Relaxed structures from a DFT study of interstitial C at the 90° Shockley partial in Si (Fd-3m)

They can include metastable forms and reference structures, such as a clean host or a free molecule. Learned potentials proposed many of the starting structures, and made any amorphous part.

The defect in the dipole's cell (CSi576, charge -2), relaxed in r2SCAN:
577
Lattice="18.8433 -18.9121 -0.0004 21.0148 18.9121 -0.0003 0 0 15.3992" pbc="T T T"
Si 16.47 -12.98 0.032
Si 23.087 -12.996 0.043
Si 18.682 -12.196 0.031
Si 25.26 -12.163 0.04
Si 11.936 -9.834 0.022
Si 18.645 -9.837 -0.001
Si 25.228 -9.829 -0.002
Si 7.473 -6.642 0.039
Si 9.704 -5.771 0.04
Si 30.753 3.4 0.03
Si 30.733 5.813 0.024
Si 32.962 6.681 0.032
Si 26.263 9.054 -0.001
Si 21.787 9.851 -0.001
Si 28.497 9.873 0.021
Si 15.157 12.181 0.033
Si 21.75 12.212 0.03
Si 17.336 13.002 0.03
Si 23.965 13.001 0.038
Si 21.007 -16.153 0.083
Si 16.574 -15.339 0.061
Si 9.692 -3.357 0.06
Si 31.808 -2.914 0.069
Si 5.061 -2.746 0.09
Si 37.968 -0.389 0.13
Si 35.384 2.772 0.063
Si 8.647 2.888 0.123
Si 4.341 3.564 0.089
Si 17.235 15.354 0.072
Si 23.865 15.361 0.072
Si 19.413 16.161 0.073
Si 4.724 -0.392 0.225
Si 2.47 0.399 0.155
Si 35.731 0.416 0.165
Si 31.477 -0.612 0.356
Si 9.095 0.607 0.501
Si 29.282 -0.594 1.224
Si 11.352 0.613 1.471
Si 15.757 -0.391 1.729
Si 26.435 -3.554 1.846
Si 13.15 -3.462 1.838
Si 28.64 -2.803 1.815
Si 15.451 -2.735 1.841
Si 22.501 -0.401 1.835
Si 18.018 0.394 1.791
Si 24.807 0.362 1.833
Si 18.298 2.744 1.839
Si 11.775 2.898 1.802
Si 27.349 3.459 1.848
Si 13.989 3.593 1.825
Si 15.304 -9.823 1.924
Si 21.95 -9.846 1.925
Si 28.519 -9.8 1.881
Si 10.823 -9.004 1.948
Si 17.533 -9.047 1.919
Si 24.148 -9.035 1.918
Si 30.72 -6.765 1.882
Si 17.562 -6.684 1.886
Si 24.17 -6.69 1.887
Si 19.794 -5.9 1.884
Si 26.375 -5.899 1.865
Si 13.088 -5.84 1.884
Si 19.906 -3.539 1.854
Si 22.145 -2.746 1.857
Si 25.042 2.719 1.87
Si 20.539 3.544 1.853
Si 27.371 5.847 1.888
Si 14.055 5.932 1.86
Si 20.642 5.905 1.881
Si 16.26 6.707 1.879
Si 22.878 6.693 1.889
Si 29.619 6.655 1.941
Si 9.689 6.795 1.874
Si 16.277 9.053 1.911
Si 22.904 9.059 1.918
Si 29.617 9.054 1.943
Si 11.898 9.825 1.882
Si 25.135 9.845 1.927
Si 18.475 9.857 1.918
Si 17.697 -16.14 2
Si 19.894 -15.35 2.001
Si 13.116 -12.989 1.959
Si 19.79 -12.994 1.964
Si 15.337 -12.192 1.951
Si 21.989 -12.2 1.961
Si 10.829 -6.603 1.953
Si 32.901 -5.957 1.964
Si 6.316 -5.878 1.971
Si 32.831 -3.621 2.026
Si 6.242 -3.507 2.004
Si 34.975 -2.753 2.002
Si 8.461 -2.64 2.019
Si 32.015 2.698 1.966
Si 5.438 2.764 2.024
Si 34.219 3.552 1.974
Si 7.569 3.654 2.035
Si 7.511 5.985 1.971
Si 18.433 12.212 1.953
Si 25.106 12.218 1.957
Si 20.632 13.005 1.959
Si 20.526 15.362 1.995
Si 22.723 16.153 2.004
Si 1.399 -0.399 2.077
Si 34.692 -0.393 2.107
Si 39.008 0.41 2.068
Si 5.794 0.415 2.172
Si 32.459 0.358 2.226
Si 8.075 -0.304 2.364
Si 28.989 0.412 3.313
Si 12.387 -0.297 3.458
Si 14.678 0.403 3.631
Si 19.097 -0.399 3.717
Si 21.353 0.397 3.726
Si 15.003 2.748 3.741
Si 28.645 2.729 3.718
Si 18.63 -9.852 3.85
Si 25.225 -9.829 3.848
Si 20.842 -9.07 3.846
Si 14.19 -9.017 3.847
Si 27.421 -9.046 3.806
Si 20.862 -6.719 3.813
Si 27.412 -6.724 3.796
Si 14.208 -6.644 3.814
Si 29.619 -6.004 3.791
Si 16.46 -5.889 3.807
Si 23.07 -5.937 3.811
Si 29.594 -3.685 3.77
Si 23.157 -3.599 3.786
Si 16.557 -3.529 3.771
Si 25.352 -2.822 3.779
Si 18.817 -2.749 3.774
Si 12.028 -2.638 3.756
Si 25.792 -0.522 3.791
Si 21.634 2.749 3.771
Si 17.226 3.539 3.764
Si 23.902 3.531 3.774
Si 10.775 3.751 3.75
Si 17.329 5.897 3.798
Si 23.99 5.897 3.806
Si 10.782 6.056 3.787
Si 12.999 6.741 3.787
Si 19.546 6.698 3.807
Si 26.246 6.663 3.81
Si 26.265 9.05 3.845
Si 12.998 9.062 3.802
Si 19.572 9.058 3.838
Si 15.192 9.845 3.839
Si 21.788 9.849 3.845
Si 21.006 -16.154 3.934
Si 16.554 -15.349 3.918
Si 16.456 -12.99 3.886
Si 23.086 -12.997 3.893
Si 18.67 -12.209 3.884
Si 25.259 -12.163 3.89
Si 11.958 -9.8 3.872
Si 7.476 -6.647 3.89
Si 9.706 -5.774 3.891
Si 9.695 -3.358 3.91
Si 31.694 -2.772 3.913
Si 5.061 -2.746 3.94
Si 35.358 2.766 3.925
Si 30.867 3.534 3.872
Si 4.341 3.563 3.94
Si 30.791 5.9 3.872
Si 33.003 6.732 3.882
Si 28.5 9.866 3.872
Si 15.153 12.182 3.878
Si 21.75 12.211 3.878
Si 17.328 13.01 3.881
Si 23.965 12.999 3.885
Si 17.225 15.365 3.922
Si 23.865 15.36 3.921
Si 19.406 16.165 3.926
Si 37.934 -0.389 4.002
Si 2.469 0.399 4.009
Si 8.647 2.887 3.972
Si 4.725 -0.392 4.076
C 27.559 -0.378 4.066
Si 31.175 -0.443 4.073
Si 35.678 0.408 4.051
Si 9.099 0.607 4.351
Si 11.357 0.614 5.318
Si 28.439 -0.727 5.598
Si 15.755 -0.391 5.577
Si 18.015 0.393 5.636
Si 24.61 0.374 5.613
Si 27.341 3.42 5.636
Si 28.517 -9.801 5.728
Si 30.718 -6.776 5.713
Si 17.554 -6.693 5.739
Si 24.135 -6.732 5.744
Si 26.335 -5.975 5.731
Si 19.784 -5.91 5.735
Si 13.087 -5.843 5.735
Si 26.382 -3.654 5.708
Si 19.886 -3.551 5.707
Si 13.149 -3.463 5.689
Si 22.116 -2.758 5.702
Si 15.45 -2.736 5.69
Si 22.371 -0.407 5.666
Si 18.296 2.743 5.685
Si 25.013 2.712 5.677
Si 11.777 2.898 5.65
Si 20.536 3.544 5.694
Si 13.991 3.592 5.672
Si 27.37 5.821 5.712
Si 14.056 5.931 5.706
Si 20.642 5.904 5.726
Si 16.261 6.706 5.726
Si 22.877 6.693 5.731
Si 9.689 6.794 5.723
Si 11.898 9.817 5.722
Si 13.098 -13.003 5.816
Si 19.783 -13.002 5.815
Si 15.324 -12.204 5.808
Si 21.981 -12.213 5.813
Si 21.935 -9.864 5.777
Si 15.296 -9.833 5.778
Si 17.526 -9.056 5.772
Si 24.13 -9.066 5.774
Si 10.82 -9.009 5.8
Si 10.827 -6.607 5.806
Si 6.317 -5.879 5.819
Si 32.882 -5.931 5.785
Si 32.799 -3.582 5.821
Si 28.606 -3.006 5.758
Si 34.948 -2.74 5.843
Si 31.958 2.701 5.847
Si 34.185 3.535 5.846
Si 7.511 5.984 5.821
Si 29.614 6.643 5.791
Si 29.615 9.045 5.799
Si 16.277 9.052 5.757
Si 22.903 9.058 5.764
Si 25.135 9.845 5.771
Si 18.474 9.857 5.765
Si 18.432 12.213 5.798
Si 25.107 12.218 5.804
Si 20.631 13.004 5.806
Si 20.523 15.36 5.842
Si 17.691 -16.145 5.85
Si 19.888 -15.356 5.852
Si 6.244 -3.508 5.853
Si 8.463 -2.641 5.868
Si 1.396 -0.401 5.927
Si 34.497 -0.401 5.94
Si 39.003 0.407 5.919
Si 5.439 2.763 5.874
Si 7.57 3.653 5.885
Si 22.722 16.151 5.852
Si 5.797 0.414 6.022
Si 32.154 0.327 6.058
Si 8.078 -0.304 6.213
Si 12.387 -0.296 7.308
Si 27.811 0.35 7.526
Si 14.679 0.403 7.481
Si 23.174 -3.55 7.636
Si 16.545 -3.537 7.624
Si 18.804 -2.753 7.628
Si 25.387 -2.765 7.62
Si 12.028 -2.638 7.606
Si 19.067 -0.399 7.579
Si 25.587 -0.402 7.577
Si 21.311 0.401 7.59
Si 15.003 2.748 7.59
Si 28.37 2.66 7.624
Si 21.626 2.752 7.615
Si 17.227 3.538 7.612
Si 23.899 3.534 7.604
Si 10.778 3.75 7.599
Si 17.33 5.895 7.644
Si 23.986 5.899 7.65
Si 10.784 6.056 7.636
Si 13.002 6.74 7.635
Si 26.245 6.659 7.642
Si 12.998 9.062 7.648
Si 16.456 -12.991 7.737
Si 23.083 -13.003 7.744
Si 18.671 -12.207 7.735
Si 25.257 -12.174 7.743
Si 11.928 -9.843 7.724
Si 18.634 -9.848 7.702
Si 25.221 -9.843 7.702
Si 20.847 -9.059 7.698
Si 27.418 -9.071 7.663
Si 14.168 -9.044 7.698
Si 27.412 -6.757 7.653
Si 14.194 -6.663 7.665
Si 20.87 -6.702 7.667
Si 7.474 -6.646 7.741
Si 29.639 -6.104 7.66
Si 16.448 -5.9 7.659
Si 23.081 -5.905 7.663
Si 9.705 -5.774 7.741
Si 29.647 -3.813 7.667
Si 30.716 3.382 7.745
Si 30.715 5.8 7.732
Si 19.546 6.697 7.653
Si 32.947 6.669 7.736
Si 26.263 9.047 7.686
Si 19.572 9.057 7.684
Si 21.788 9.849 7.692
Si 15.189 9.855 7.677
Si 28.497 9.867 7.721
Si 15.145 12.197 7.705
Si 21.751 12.21 7.724
Si 17.325 13.011 7.723
Si 23.966 12.999 7.732
Si 21.005 -16.157 7.783
Si 16.552 -15.351 7.769
Si 9.694 -3.359 7.761
Si 31.746 -2.867 7.792
Si 5.062 -2.747 7.788
Si 37.888 -0.395 7.824
Si 35.354 2.761 7.774
Si 8.649 2.887 7.822
Si 4.34 3.559 7.79
Si 17.216 15.366 7.759
Si 23.867 15.359 7.768
Si 19.397 16.163 7.767
Si 4.728 -0.393 7.924
Si 2.473 0.397 7.854
Si 35.607 0.394 7.853
Si 31.232 -0.59 8.106
Si 9.101 0.607 8.201
Si 29.024 -0.637 9.187
Si 11.359 0.614 9.17
Si 15.746 -0.391 9.434
Si 26.41 -3.604 9.542
Si 13.146 -3.465 9.54
Si 28.623 -2.919 9.53
Si 15.446 -2.737 9.543
Si 22.346 -0.392 9.532
Si 18.002 0.396 9.5
Si 24.575 0.408 9.509
Si 18.294 2.745 9.537
Si 11.779 2.899 9.501
Si 20.535 3.547 9.545
Si 27.259 3.503 9.544
Si 13.994 3.593 9.523
Si 21.944 -9.853 9.626
Si 15.292 -9.837 9.627
Si 28.521 -9.814 9.584
Si 17.523 -9.056 9.621
Si 10.814 -9.015 9.65
Si 24.14 -9.049 9.621
Si 30.739 -6.817 9.587
Si 17.552 -6.693 9.589
Si 24.155 -6.707 9.589
Si 32.905 -5.973 9.649
Si 19.782 -5.906 9.588
Si 26.36 -5.94 9.571
Si 13.083 -5.846 9.586
Si 19.884 -3.547 9.559
Si 22.115 -2.746 9.558
Si 24.961 2.749 9.551
Si 14.057 5.932 9.557
Si 20.639 5.907 9.576
Si 27.335 5.877 9.588
Si 29.596 6.638 9.647
Si 16.262 6.707 9.571
Si 22.875 6.695 9.58
Si 9.691 6.784 9.576
Si 29.609 9.043 9.649
Si 16.277 9.054 9.597
Si 22.901 9.06 9.613
Si 11.908 9.785 9.586
Si 25.133 9.845 9.616
Si 18.476 9.854 9.612
Si 18.432 12.21 9.641
Si 17.693 -16.144 9.696
Si 19.891 -15.354 9.7
Si 13.091 -13.014 9.664
Si 19.787 -12.998 9.664
Si 15.318 -12.208 9.655
Si 21.985 -12.206 9.662
Si 10.825 -6.61 9.655
Si 6.315 -5.879 9.669
Si 32.842 -3.637 9.699
Si 6.242 -3.508 9.702
Si 34.974 -2.755 9.702
Si 8.462 -2.641 9.718
Si 38.988 0.403 9.741
Si 31.954 2.662 9.691
Si 5.439 2.76 9.723
Si 34.176 3.526 9.688
Si 7.57 3.649 9.735
Si 7.511 5.978 9.672
Si 25.105 12.217 9.651
Si 20.632 13.002 9.652
Si 20.524 15.359 9.684
Si 22.722 16.149 9.696
Si 1.386 -0.404 9.761
Si 34.586 -0.408 9.829
Si 5.799 0.413 9.87
Si 32.293 0.308 9.968
Si 8.079 -0.304 10.062
Si 28.029 0.311 11.142
Si 12.386 -0.296 11.163
Si 14.678 0.404 11.34
Si 19.066 -0.397 11.439
Si 25.735 -0.399 11.353
Si 15.006 2.75 11.444
Si 28.399 2.656 11.439
Si 18.639 -9.842 11.55
Si 25.226 -9.834 11.549
Si 20.853 -9.051 11.546
Si 27.422 -9.059 11.509
Si 14.169 -9.042 11.547
Si 14.195 -6.661 11.515
Si 20.881 -6.693 11.514
Si 27.421 -6.74 11.497
Si 29.639 -6.062 11.491
Si 16.449 -5.898 11.51
Si 23.095 -5.892 11.509
Si 29.641 -3.758 11.465
Si 16.546 -3.535 11.475
Si 23.195 -3.536 11.48
Si 18.805 -2.75 11.481
Si 25.415 -2.745 11.459
Si 12.027 -2.638 11.457
Si 21.308 0.41 11.461
Si 21.608 2.761 11.478
Si 17.23 3.541 11.467
Si 23.87 3.552 11.481
Si 10.777 3.747 11.451
Si 17.329 5.901 11.497
Si 23.973 5.915 11.51
Si 10.785 6.051 11.49
Si 13.004 6.729 11.492
Si 19.548 6.696 11.508
Si 26.224 6.693 11.513
Si 13.006 9.047 11.512
Si 19.572 9.056 11.535
Si 26.254 9.069 11.546
Si 15.2 9.831 11.532
Si 21.788 9.846 11.545
Si 21.009 -16.155 11.63
Si 16.559 -15.346 11.614
Si 16.46 -12.986 11.584
Si 23.087 -12.999 11.592
Si 18.675 -12.201 11.582
Si 25.26 -12.167 11.591
Si 11.93 -9.841 11.573
Si 7.473 -6.645 11.59
Si 9.704 -5.774 11.59
Si 9.693 -3.358 11.611
Si 31.77 -2.888 11.644
Si 5.059 -2.748 11.637
Si 35.363 2.764 11.619
Si 30.732 3.386 11.586
Si 4.342 3.562 11.637
Si 30.721 5.803 11.578
Si 32.952 6.672 11.584
Si 28.494 9.869 11.572
Si 15.167 12.164 11.563
Si 21.749 12.208 11.574
Si 17.339 13 11.575
Si 23.965 12.996 11.582
Si 17.242 15.354 11.613
Si 23.864 15.357 11.616
Si 19.417 16.16 11.618
Si 37.943 -0.393 11.681
Si 2.468 0.397 11.692
Si 35.692 0.405 11.717
Si 8.648 2.885 11.673
Si 4.723 -0.394 11.767
Si 31.317 -0.603 11.984
Si 9.097 0.606 12.052
Si 29.067 -0.612 12.966
Si 11.353 0.613 13.022
Si 15.755 -0.39 13.291
Si 24.693 0.401 13.315
Si 28.521 -9.804 13.432
Si 30.733 -6.786 13.428
Si 17.56 -6.687 13.437
Si 24.166 -6.695 13.437
Si 19.793 -5.898 13.435
Si 26.371 -5.924 13.416
Si 13.084 -5.844 13.435
Si 26.437 -3.584 13.384
Si 13.147 -3.464 13.39
Si 19.9 -3.539 13.406
Si 28.654 -2.892 13.364
Si 15.448 -2.735 13.394
Si 22.136 -2.736 13.402
Si 22.427 -0.386 13.359
Si 18.016 0.395 13.364
Si 18.296 2.746 13.395
Si 24.987 2.75 13.393
Si 11.778 2.897 13.353
Si 20.537 3.545 13.415
Si 27.284 3.496 13.371
Si 13.992 3.591 13.376
Si 14.058 5.929 13.414
Si 20.639 5.906 13.436
Si 27.345 5.874 13.425
Si 16.262 6.706 13.428
Si 22.874 6.695 13.447
Si 9.69 6.791 13.425
Si 11.903 9.809 13.43
Si 17.704 -16.14 13.543
Si 19.899 -15.349 13.547
Si 13.101 -13.004 13.511
Si 19.793 -12.993 13.511
Si 15.327 -12.2 13.504
Si 21.99 -12.2 13.511
Si 15.298 -9.83 13.475
Si 21.95 -9.846 13.474
Si 10.816 -9.012 13.498
Si 17.53 -9.05 13.47
Si 24.146 -9.04 13.469
Si 10.826 -6.608 13.504
Si 32.919 -5.994 13.494
Si 6.313 -5.876 13.519
Si 32.872 -3.669 13.539
Si 34.993 -2.761 13.546
Si 31.977 2.674 13.534
Si 34.195 3.537 13.534
Si 7.511 5.982 13.521
Si 29.603 6.642 13.493
Si 29.612 9.046 13.496
Si 16.279 9.052 13.46
Si 22.9 9.06 13.471
Si 18.478 9.853 13.466
Si 25.131 9.85 13.48
Si 18.436 12.207 13.499
Si 25.103 12.222 13.507
Si 20.635 13.001 13.506
Si 20.529 15.357 13.541
Si 22.726 16.149 13.55
Si 6.24 -3.506 13.552
Si 8.46 -2.64 13.568
Si 1.409 -0.401 13.615
Si 39.025 0.411 13.598
Si 5.437 2.762 13.573
Si 7.569 3.652 13.585
Si 34.657 -0.406 13.666
Si 5.79 0.413 13.718
Si 32.398 0.333 13.792
Si 8.072 -0.304 13.912
Si 28.07 0.345 14.927
Si 12.382 -0.297 15.011
Si 25.79 -0.398 15.211
Si 14.672 0.403 15.187
Si 27.424 -6.725 15.346
Si 29.639 -6.03 15.339
Si 29.646 -3.72 15.327
Si 16.554 -3.532 15.322
Si 23.207 -3.529 15.327
Si 18.817 -2.748 15.328
Si 25.429 -2.739 15.303
Si 12.026 -2.638 15.306
Si 19.119 -0.399 15.287
Si 21.391 0.394 15.314
Si 15.002 2.747 15.295
Si 21.642 2.75 15.335
Si 28.424 2.675 15.274
Si 17.224 3.541 15.319
Si 23.915 3.526 15.348
Si 10.775 3.75 15.3
Si 10.783 6.055 15.339
Si 13 6.743 15.34
Si 14.174 -9.036 15.396
Si 20.859 -9.047 15.394
Si 27.424 -9.047 15.358
Si 14.199 -6.656 15.363
Si 20.888 -6.689 15.363
Si 16.454 -5.895 15.357
Si 23.102 -5.886 15.357
Si 17.328 5.899 15.351
Si 23.991 5.895 15.366
Si 19.544 6.699 15.361
Si 26.245 6.669 15.369
Si 12.998 9.065 15.36
Si 19.572 9.059 15.39
Si 15.194 9.845 15.391
